Relaxed crystal structures

Cs2SnSe3 (C2/m), relaxed in PBE:
{"group": "C2/m", "cell": {"a": 15.214, "b": 7.643, "c": 10.886, "beta": 125.39}, "sites": [["Cs", "4i", 0.0858, 0, 0.3707], ["Cs", "4i", 0.3153, 0, 0.1849], ["Sn", "4i", 0.3785, 0, 0.8146], ["Se", "4g", 0, 0.2449, 0], ["Se", "4i", 0.1991, 0, 0.7753], ["Se", "4i", 0.384, 0, 0.5892]]}

CsTbSe2 (P63/mmc), relaxed in PBE:
{"group": "P6_3/mmc", "cell": {"a": 4.28, "c": 16.728}, "sites": [["Cs", "2c", "1/3", "2/3", 0.25], ["Tb", "2a", 0, 0, 0], ["Se", "4f", "1/3", "2/3", 0.5932]]}

Cs2HfSe3 (Cmcm), no spin, relaxed in PBE:
{"group": "Cmcm", "cell": {"a": 13.432, "b": 9.593, "c": 7.178}, "sites": [["Cs", "8g", 0.1557, 0.1616, 0.25], ["Hf", "4c", 0, 0.5805, 0.25], ["Se", "4c", 0, 0.8393, 0.25], ["Se", "8e", 0.3659, 0, 0]]}

Cs2AuTaSe4 (Fddd), relaxed in PBE:
{"group": "Fddd", "origin": 1, "cell": {"a": 6.015, "b": 15.099, "c": 25.812}, "sites": [["Cs", "16g", 0, 0, 0.322], ["Ta", "8a", 0, 0, 0], ["Au", "8b", 0, 0, 0.5], ["Se", "32h", 0.2222, 0.0965, 0.0555]]}

Cs4HfSe4 (P-43m), no spin, relaxed in PBE:
{"group": "P-43m", "cell": {"a": 7.359}, "sites": [["Hf", "1a", 0, 0, 0], ["Se", "4e", 0.199, 0.199, 0.199], ["Cs", "4e", 0.7106, 0.7106, 0.7106]]}

Cs2HfSe3 (C2/m), relaxed in PBE:
{"group": "C2/m", "cell": {"a": 15.231, "b": 7.692, "c": 10.792, "beta": 124.77}, "sites": [["Cs", "4i", 0.0822, 0, 0.3659], ["Cs", "4i", 0.3208, 0, 0.1946], ["Hf", "4i", 0.3816, 0, 0.8217], ["Se", "4g", 0, 0.2494, 0], ["Se", "4i", 0.2022, 0, 0.775], ["Se", "4i", 0.3782, 0, 0.59]]}
